Relaxed crystal structures

Sr2CoTiO6 (Fm-3m), relaxed in r2SCAN+U:
{"group": "Fm-3m", "cell": {"a": 7.657}, "sites": [["Sr", "8c", 0.25, 0.25, 0.25], ["Co", "4a", 0, 0, 0], ["Ti", "4b", 0.5, 0.5, 0.5], ["O", "24e", 0.2455, 0, 0]]}

Ba2CoPtO6 (P-3m1), relaxed in r2SCAN:
{"group": "P-3m1", "cell": {"a": 5.702, "c": 5.006}, "sites": [["Ba", "2d", "1/3", "2/3", 0.7753], ["Co", "1a", 0, 0, 0], ["Pt", "1b", 0, 0, 0.5], ["O", "6i", 0.1516, 0.3032, 0.2328]]}

La2ZnCoO6 (R-3), relaxed in r2SCAN+U:
{"group": "R-3", "cell": {"a": 5.52, "c": 13.185}, "sites": [["La", "6c", 0, 0, 0.2493], ["Co", "3a", 0, 0, 0], ["Zn", "3b", 0, 0, 0.5], ["O", "18f", 0.5671, 0.0161, 0.2522]]}

La2MgCoO6 (P21/c), relaxed in r2SCAN+U:
{"group": "P2_1/c", "cell": {"a": 7.613, "b": 5.575, "c": 5.655, "beta": 89.06}, "sites": [["La", "4e", 0.2583, 0.9873, 0.0366], ["Co", "2c", 0, 0, 0.5], ["Mg", "2d", 0.5, 0, 0.5], ["O", "4e", 0.2288, 0.0683, 0.4912], ["O", "4e", 0.0439, 0.7307, 0.2914], ["O", "4e", 0.4657, 0.711, 0.2898]]}
